Relaxed surfaces of Mg3ZnN (Pm-3m)

Miller indices refer to the conventional cell with roughly a = 4.3 Å. A slab's termination, or an adsorbate's site, needn't be the most stable one. Unless it was free, the lattice is the bulk crystal's, which may come from another functional.

A (100) slab (12 Mg, 4 N and 4 Zn atoms), relaxed in r2SCAN+rVV10 with the first 10 atoms held:
20
Lattice="4.2389 0 0 0 4.2389 0 0 0 29.156" pbc="T T F"
Zn 0 0 11.399
Mg 2.119 2.119 11.399
Mg 2.119 0 13.518
Mg 0 2.119 13.518
N 2.119 2.119 13.518
Zn 0 0 15.638
Mg 2.119 2.119 15.638
Mg 2.119 0 17.757
Mg 0 2.119 17.757
N 2.119 2.119 17.757
Mg 2.119 2.119 7.12
Zn 0 0 7.168
Mg 2.119 0 9.29
Mg 0 2.119 9.29
N 2.119 2.119 9.263
Zn 0 0 19.911
Mg 2.119 2.119 19.88
Mg 2.119 0 21.973
Mg 0 2.119 21.973
N 2.119 2.119 22.025

A (311) slab (48 Mg, 16 N and 16 Zn atoms), relaxed in r2SCAN+rVV10:
80
Lattice="10.383 0 0 -3.461 11.4789 0 0 0 24.5445" pbc="T T F"
Zn 1.59 0.486 7.812
Mg 6.852 0.781 7.839
Zn -0.121 6.214 7.817
Mg 4.445 8.876 7.839
Mg 0.546 3.318 7.889
Mg -1.088 9.032 7.868
Mg 5.956 3.382 7.996
Mg 5.135 6.224 8.001
N 5.119 1.57 8.493
N 3.432 7.262 8.502
N 4.095 10.623 8.616
Zn 6.959 8.212 8.934
Mg 3.353 2.535 9.024
Zn 8.542 2.726 8.979
Mg 2.488 5.477 9.01
Mg 1.668 8.185 9.039
Mg 6.022 11.223 8.968
Mg 7.887 5.501 9.059
Mg 0.7 11.311 9.057
N 0.072 9.405 9.62
N 1.697 3.643 9.65
Zn 5.171 4.685 10.342
Mg 0.836 1.83 10.412
Mg -0.849 7.592 10.442
Mg -1.753 10.398 10.385
Zn 3.395 10.414 10.403
Mg 5.87 1.868 10.46
Mg 0.02 4.689 10.467
Mg 4.215 7.433 10.455
N 6.852 11.456 10.891
N -1.721 5.747 11.016
Zn 3.389 1.01 11.623
Mg 2.656 3.916 11.572
Mg 7.775 3.901 11.564
Zn 1.699 6.779 11.617
Mg 6.92 6.806 11.55
Mg 0.901 9.673 11.613
Mg 8.673 1.062 11.671
Mg 6.094 9.658 11.672
N 6.917 2.064 12.281
N 5.196 7.85 12.264
Mg 0.829 0.24 12.931
Mg 6.02 0.256 12.872
Zn 0.032 3.134 12.928
Zn -1.658 8.903 12.922
Mg 3.44 8.851 12.874
Mg 5.193 3.108 12.994
Mg -0.926 5.998 12.972
Mg 4.338 6.013 12.98
N 3.451 4.167 13.528
N 1.801 9.936 13.654
Mg 2.579 2.321 14.102
Mg 7.898 2.481 14.09
Mg 1.71 5.225 14.078
Mg 6.243 8.046 14.084
Mg 0.895 8.084 14.133
Zn 5.258 10.978 14.141
Zn 6.943 5.229 14.202
Mg 0.022 10.994 14.159
N 1.658 0.509 14.925
N 0.034 6.271 14.894
Mg 0.063 1.729 15.505
Mg -0.757 4.437 15.535
Mg 4.226 4.413 15.485
Mg -1.622 7.379 15.52
Mg -2.43 10.082 15.487
Zn 5.154 1.702 15.611
Zn 3.571 7.187 15.566
Mg 2.63 10.17 15.576
N 4.557 10.769 15.929
N 8.681 2.652 16.043
N 6.995 8.343 16.051
Mg 6.978 3.69 16.544
Mg 6.157 6.532 16.549
Mg 2.819 0.881 16.677
Mg 7.668 1.038 16.706
Zn 1.851 3.7 16.727
Mg 1.185 6.595 16.656
Mg 5.262 9.133 16.705
Zn 0.141 9.428 16.733

A (221) slab (48 Mg, 16 N and 16 Zn atoms), relaxed in r2SCAN+rVV10:
80
Lattice="5.9947 0 0 0 17.984 0 0 0 25.6236" pbc="T T F"
Zn 0.123 7.839 7.37
Mg 4.236 1.403 7.537
Mg 1.287 10.432 7.514
Mg 3.071 8.169 7.769
Zn 3.081 16.839 7.817
Mg 0.059 17.082 7.908
Mg 1.436 5.456 8.51
Mg 4.493 5.5 8.512
Mg 1.534 14.482 8.562
Mg 4.544 14.542 8.637
N 5.893 0.982 8.674
N 2.944 9.997 8.655
N 2.926 6.644 9.061
Zn 0.06 12.163 9.248
Mg 0.001 2.941 9.33
Zn 2.994 3.062 9.265
Mg 3.041 11.948 9.347
Mg 4.76 9.706 9.632
Mg 1.661 0.602 9.761
N 5.967 5.018 9.939
N 3.013 13.977 9.941
Mg 4.657 0.429 10.243
Mg 1.747 9.504 10.258
Zn 5.989 15.912 10.656
Mg 2.973 15.966 10.748
Mg 5.963 6.925 10.826
Zn 2.969 6.996 10.925
N 5.97 8.947 11.193
N 2.953 0.007 11.388
Mg 1.439 4.443 11.426
Mg 4.519 4.426 11.423
Mg 1.5 13.46 11.394
Mg 4.484 13.46 11.404
Mg 2.964 2.003 12.099
Mg 5.98 10.976 12.065
Zn 5.968 2.033 12.154
Zn 2.982 11.033 12.166
Mg 1.305 17.538 12.643
Mg 4.38 8.575 12.667
N 2.983 4.012 12.789
N 5.981 12.973 12.835
Mg 1.383 8.41 12.957
Mg 4.302 17.431 12.981
Zn 5.979 5.952 13.458
Zn 2.971 14.951 13.47
Mg 5.961 14.982 13.524
Mg 2.983 6.009 13.558
Mg 1.486 3.524 14.219
Mg 4.497 3.525 14.229
Mg 4.436 12.542 14.197
Mg 1.522 12.559 14.2
N 5.95 16.977 14.236
N 2.972 8.037 14.431
Zn 5.966 9.988 14.699
Mg 2.966 10.06 14.797
Mg 5.97 1.019 14.875
Zn 2.991 1.073 14.968
Mg 4.744 7.48 15.366
Mg 1.66 16.556 15.381
N 0.015 3.007 15.683
N 2.97 11.967 15.685
Mg 4.658 16.383 15.863
Mg 1.762 7.279 15.992
Mg 0.044 5.037 16.276
Mg 2.999 14.044 16.293
Zn 3.058 4.822 16.376
Zn 5.992 13.922 16.359
N 5.924 10.341 16.563
N 2.896 16.002 16.949
Mg 1.547 2.443 16.987
N 5.941 6.988 16.968
Mg 4.531 2.503 17.062
Mg 1.495 11.485 17.112
Mg 4.433 11.529 17.114
Mg 3.056 17.886 17.716
Zn 0.083 0.146 17.806
Mg 0.074 8.816 17.855
Mg 4.285 6.553 18.109
Mg 1.238 15.582 18.087
Zn 3.12 9.146 18.254

A (311) slab (24 Mg, 8 N and 8 Zn atoms), relaxed in r2SCAN+rVV10 with the first 15 atoms held:
40
Lattice="5.9947 0 0 2.9973 9.941 0 0 0 23.9055" pbc="T T F"
N 2.997 2.711 10.355
Mg 1.499 1.356 10.994
Mg 4.496 1.356 10.994
Zn 2.997 6.326 10.994
Mg 5.995 6.326 10.994
N 0 0 11.633
Mg 2.997 3.615 12.272
Zn 5.995 3.615 12.272
Mg 4.496 8.585 12.272
Mg 7.493 8.585 12.272
N 5.995 7.23 12.911
Zn 2.997 0.904 13.55
Mg 5.995 0.904 13.55
Mg 4.496 5.874 13.55
Mg 7.493 5.874 13.55
Zn 2.998 4.364 7.194
Mg 5.995 4.205 7.268
Mg 4.46 9.392 7.315
Mg 7.531 9.393 7.315
N 2.998 8.071 7.847
Zn 5.993 1.711 8.377
Mg 2.998 1.832 8.438
Mg 4.444 6.689 8.427
Mg 7.546 6.69 8.428
N 5.995 5.401 9.019
Zn 5.995 9.002 9.66
Mg 1.473 4.062 9.809
Mg 4.521 4.062 9.808
Mg 2.997 8.932 9.791
N 2.997 4.448 14.288
Mg 1.384 3.239 14.849
Mg 4.61 3.239 14.85
Mg 5.995 8.088 14.926
Zn 2.997 8.089 14.976
N 2.997 0.152 15.314
N 5.994 1.803 15.463
Zn 5.995 5.53 16.072
Mg 2.997 5.637 16.067
Mg 1.307 0.422 16.19
Mg 4.687 0.422 16.189

A (211) slab (18 Mg, 6 N and 6 Zn atoms), relaxed in r2SCAN+rVV10 with the first 10 atoms held:
30
Lattice="5.9947 0 0 0 7.3419 0 0 0 23.8378" pbc="T T F"
Mg 1.499 2.447 10.621
Mg 4.496 2.447 10.621
N 0 1.224 11.486
Zn 0 4.895 11.486
Mg 2.997 4.895 11.486
Mg 1.499 0 12.352
Mg 4.496 0 12.352
Mg 0 2.447 13.217
Zn 2.997 2.447 13.217
N 2.997 6.118 13.217
Mg 1.475 7.274 7.27
Mg 4.519 7.274 7.27
Zn 0 2.306 8.006
Mg 2.997 2.338 8.084
N 0 6.116 8.064
Mg 1.435 4.859 8.916
Mg 4.56 4.859 8.916
N 2.997 3.676 9.675
Zn 2.997 7.298 9.717
Mg 0 7.26 9.838
Mg 1.43 4.934 13.989
Mg 4.565 4.934 13.989
N 0 3.691 14.937
N 2.997 1.799 14.996
Zn 0 0.041 15.108
Mg 2.997 7.152 15.117
Mg 1.419 2.498 15.958
Mg 4.576 2.498 15.958
Mg 0 5.11 16.563
Zn 2.997 4.826 16.77

A (110) slab (15 Mg, 5 N and 5 Zn atoms), relaxed in r2SCAN+rVV10:
25
Lattice="4.2389 0 0 0 5.9947 0 0 0 29.3066" pbc="T T F"
Mg 2.119 1.651 7.43
N 2.119 0.042 8.692
Zn 0 2.884 8.684
Mg 0 5.894 8.66
Mg 2.119 4.373 9.974
Mg 2.119 1.369 10.311
Mg 0 3.033 11.637
N 2.119 3.015 11.648
Zn 0 0.014 11.677
Mg 2.119 4.57 13.103
Mg 2.119 1.569 13.194
Mg 0 0.022 14.653
N 2.119 0.045 14.653
Zn 0 3.049 14.653
Mg 2.119 1.569 16.112
Mg 2.119 4.57 16.204
Zn 0 0.014 17.63
Mg 0 3.033 17.67
N 2.119 3.015 17.659
Mg 2.119 1.369 18.995
Mg 2.119 4.373 19.333
N 2.119 0.042 20.615
Zn 0 2.884 20.623
Mg 0 5.894 20.647
Mg 2.119 1.651 21.877

A (310) slab (24 Mg, 8 N and 8 Zn atoms), relaxed in r2SCAN+rVV10 with the first 15 atoms held:
40
Lattice="4.2389 0 0 0 13.4044 0 0 0 24.3733" pbc="T T F"
Zn 0 1.34 10.511
Mg 0 8.043 10.511
N 2.119 8.043 10.511
Mg 2.119 6.032 11.181
Mg 2.119 12.734 11.181
Mg 0 4.021 11.852
N 2.119 4.021 11.852
Zn 0 10.724 11.852
Mg 2.119 2.011 12.522
Mg 2.119 8.713 12.522
Mg 0 0 13.192
N 2.119 0 13.192
Zn 0 6.702 13.192
Mg 2.119 4.692 13.862
Mg 2.119 11.394 13.862
Mg 2.119 10.934 7.212
Mg 2.119 4.595 7.321
N 2.119 2.615 7.841
Zn 0 9.277 7.828
Mg 0 2.636 7.899
Mg 2.119 7.457 8.48
Mg 2.119 0.671 8.572
Zn 0 5.469 8.946
N 2.119 12.022 9.013
Mg 0 12.011 9.201
Mg 2.119 3.278 9.891
Mg 2.119 10.066 9.961
Mg 0 9.392 14.422
Zn 0 2.677 14.514
N 2.119 9.363 14.553
Mg 2.119 0.567 15.316
Mg 2.119 7.382 15.35
Zn 0 12.018 15.821
N 2.119 5.338 15.867
Mg 0 5.477 15.892
Mg 2.119 3.396 16.499
Mg 2.119 10.229 16.527
N 2.119 1.51 17.145
Zn 0 8.416 17.123
Mg 0 1.266 17.281

A (221) slab (24 Mg, 8 N and 8 Zn atoms), relaxed in r2SCAN+rVV10 with the first 15 atoms held:
40
Lattice="5.9947 0 0 2.9973 8.992 0 0 0 24.9171" pbc="T T F"
Zn 2.997 6.994 10.692
Mg 5.995 6.994 10.692
N 2.997 0 11.399
Mg 1.499 4.496 11.399
Mg 4.496 4.496 11.399
Mg 2.997 1.998 12.105
Zn 5.995 1.998 12.105
N 2.997 3.996 12.812
Mg 4.496 8.492 12.812
Mg 7.493 8.492 12.812
Mg 2.997 5.995 13.518
Zn 5.995 5.995 13.518
Mg 1.499 3.497 14.225
Mg 4.496 3.497 14.225
N 2.997 7.993 14.225
Mg 1.534 1.704 7.274
Mg 4.46 1.704 7.274
Zn 5.995 8.212 7.532
Mg 2.997 8.177 7.642
Mg 4.526 5.38 8.478
Mg 7.463 5.38 8.478
N 5.995 1.06 8.571
N 2.997 6.594 8.813
Zn 2.997 3.001 9.222
Mg 5.995 3.006 9.426
Mg 1.501 0.591 10.009
Mg 4.493 0.591 10.009
N 5.995 5.066 9.957
Mg 5.995 1.029 14.834
Zn 2.997 1.022 14.933
Mg 4.471 7.456 15.633
Mg 7.518 7.456 15.633
N 5.995 3.019 15.743
Zn 2.997 4.888 16.3
Mg 5.995 5.074 16.387
N 5.995 7.01 16.874
Mg 1.549 2.453 17.02
Mg 4.445 2.453 17.02
Zn 5.995 0.211 17.679
Mg 5.995 8.78 17.748

A (310) slab (48 Mg, 16 N and 16 Zn atoms), relaxed in r2SCAN+rVV10:
80
Lattice="8.4777 0 0 0 13.4044 0 0 0 25.0436" pbc="T T F"
Mg 2.119 10.694 7.298
Mg 2.119 4.596 7.378
N 2.119 2.597 7.797
Mg 4.321 2.648 7.822
Mg 8.396 2.648 7.822
Zn 4.383 9.144 7.804
Zn 8.333 9.144 7.804
N 6.358 2.454 7.934
Mg 2.119 7.442 8.424
Mg 2.119 0.636 8.513
Mg 6.358 7.24 8.538
Mg 6.358 0.6 8.663
N 2.119 11.972 8.945
Zn 0.033 5.443 9.071
Zn 4.206 5.443 9.071
Mg 4.268 11.955 9.193
Mg 8.449 11.955 9.193
N 6.358 12.054 9.245
Mg 6.358 3.527 9.684
Mg 6.358 10.023 9.725
Mg 2.119 3.211 9.865
Mg 2.119 10.114 10.085
N 2.119 8.071 10.433
Zn 0.048 1.261 10.533
Zn 4.19 1.261 10.533
N 6.358 8.062 10.541
Mg 4.246 8.033 10.559
Mg 8.47 8.033 10.559
Mg 2.119 6.014 11.109
Mg 6.358 6.074 11.244
Mg 2.119 12.781 11.204
Mg 6.358 12.641 11.269
Mg -0.001 4.009 11.787
N 2.119 4.002 11.802
Mg 4.24 4.009 11.787
N 6.358 4.031 11.767
Zn 4.24 10.734 11.862
Zn 8.476 10.734 11.862
Mg 6.358 1.99 12.399
Mg 6.358 8.84 12.488
Mg 2.119 2.031 12.644
Mg 2.119 8.586 12.555
N 6.358 0.019 13.242
Zn 0.001 6.692 13.182
Zn 4.237 6.692 13.182
Mg 0.001 0.012 13.257
Mg 4.238 0.012 13.257
N 2.119 13.395 13.276
Mg 6.358 4.645 13.839
Mg 2.119 4.785 13.774
Mg 2.119 11.352 13.799
Mg 6.358 11.412 13.935
Zn 4.287 2.76 14.51
Zn 8.429 2.76 14.51
Mg 0.007 9.393 14.484
N 2.119 9.363 14.502
Mg 4.231 9.393 14.484
N 6.358 9.355 14.61
Mg 6.358 7.312 14.958
Mg 6.358 0.811 15.179
Mg 2.119 7.403 15.319
Mg 2.119 0.494 15.36
N 2.119 5.372 15.798
Mg 0.029 5.471 15.85
Mg 4.21 5.471 15.85
Zn 4.272 11.982 15.972
Zn 8.445 11.982 15.972
N 6.358 5.454 16.098
Mg 2.119 3.421 16.381
Mg 6.358 3.385 16.531
Mg 2.119 10.186 16.506
Mg 6.358 9.984 16.62
N 2.119 1.567 17.109
Mg 0.082 1.373 17.222
Mg 4.157 1.373 17.222
N 6.358 1.424 17.247
Zn 0.144 8.282 17.24
Zn 4.094 8.282 17.24
Mg 6.358 6.732 17.745
Mg 6.358 12.829 17.666

A (210) slab (18 Mg, 6 N and 6 Zn atoms), relaxed in r2SCAN+rVV10 with the first 10 atoms held:
30
Lattice="4.2389 0 0 0 9.4784 0 0 0 24.7462" pbc="T T F"
Mg 2.119 2.844 10.951
Zn 0 7.583 10.951
Mg 0 0.948 11.899
N 2.119 0.948 11.899
Mg 2.119 5.687 11.899
Zn 0 3.791 12.847
Mg 2.119 8.531 12.847
Mg 2.119 1.896 13.795
Mg 0 6.635 13.795
N 2.119 6.635 13.795
Mg 2.119 0.869 7.31
Zn 0 5.39 7.285
Mg 2.119 3.733 8.128
Mg 0 8.416 8.118
N 2.119 8.508 8.143
Zn 0 1.93 8.856
Mg 2.119 6.598 8.957
N 2.119 4.748 9.982
Mg 2.119 9.425 10.041
Mg 0 4.722 10.115
Mg 2.119 4.697 14.629
Zn 0 9.471 14.71
Mg 0 2.881 15.617
N 2.119 2.821 15.792
Mg 2.119 7.449 15.813
Mg 2.119 0.883 16.541
Zn 0 5.638 16.561
Mg 2.119 4.121 17.45
N 2.119 8.623 17.505
Mg 0 8.411 17.669

A (210) slab (36 Mg, 12 N and 12 Zn atoms), relaxed in r2SCAN+rVV10:
60
Lattice="8.4777 0 0 0 9.4784 0 0 0 25.6941" pbc="T T F"
Mg 2.115 0.914 7.339
Zn 8.447 5.342 7.325
Mg 8.392 8.459 8.029
Mg 2.154 3.709 8.126
N 2.14 8.522 8.086
Mg 4.316 8.543 8.116
Mg 6.364 3.524 8.224
N 6.343 8.386 8.228
Zn 0.055 1.914 8.995
Zn 4.193 1.931 9.006
Mg 2.067 6.667 9.013
Mg 6.396 6.615 9.136
Mg 6.392 0.131 9.864
N 2.122 4.758 9.929
N 6.357 4.72 9.974
Mg 2.096 9.41 10.035
Mg 0.003 4.69 10.133
Mg 4.24 4.723 10.103
Mg 2.136 2.846 10.975
Mg 6.339 2.872 11.05
Zn 0.017 7.567 10.977
Zn 4.221 7.556 10.959
Mg -0.001 0.94 11.884
N 2.119 0.943 11.885
Mg 4.236 0.928 11.854
N 6.355 0.94 11.863
Mg 2.122 5.722 11.892
Mg 6.357 5.684 11.924
Zn 4.235 3.797 12.833
Mg 6.359 8.506 12.777
Zn 8.474 3.786 12.861
Mg 2.12 8.555 12.917
Mg 2.118 1.899 13.77
Mg 6.361 1.861 13.802
N 2.116 6.643 13.831
Mg 4.238 6.643 13.81
N 6.358 6.639 13.809
Mg 8.475 6.655 13.84
Mg 2.101 4.711 14.644
Zn 4.256 0.015 14.717
Zn 8.459 0.027 14.735
Mg 6.375 4.736 14.719
Mg 0.001 2.859 15.591
Mg 4.241 2.892 15.561
N 2.118 2.862 15.72
Mg 6.335 7.651 15.659
N 6.361 2.824 15.766
Mg 2.154 7.452 15.83
Mg 2.157 0.968 16.558
Mg 6.305 0.915 16.681
Zn 4.294 5.668 16.699
Zn 8.432 5.652 16.688
Mg 2.125 4.059 17.47
N 2.104 8.675 17.466
Mg 6.393 3.874 17.569
Mg 0.077 8.518 17.578
N 6.379 8.539 17.608
Mg 4.153 8.602 17.665
Zn 4.208 2.241 18.369
Mg 6.354 6.669 18.355
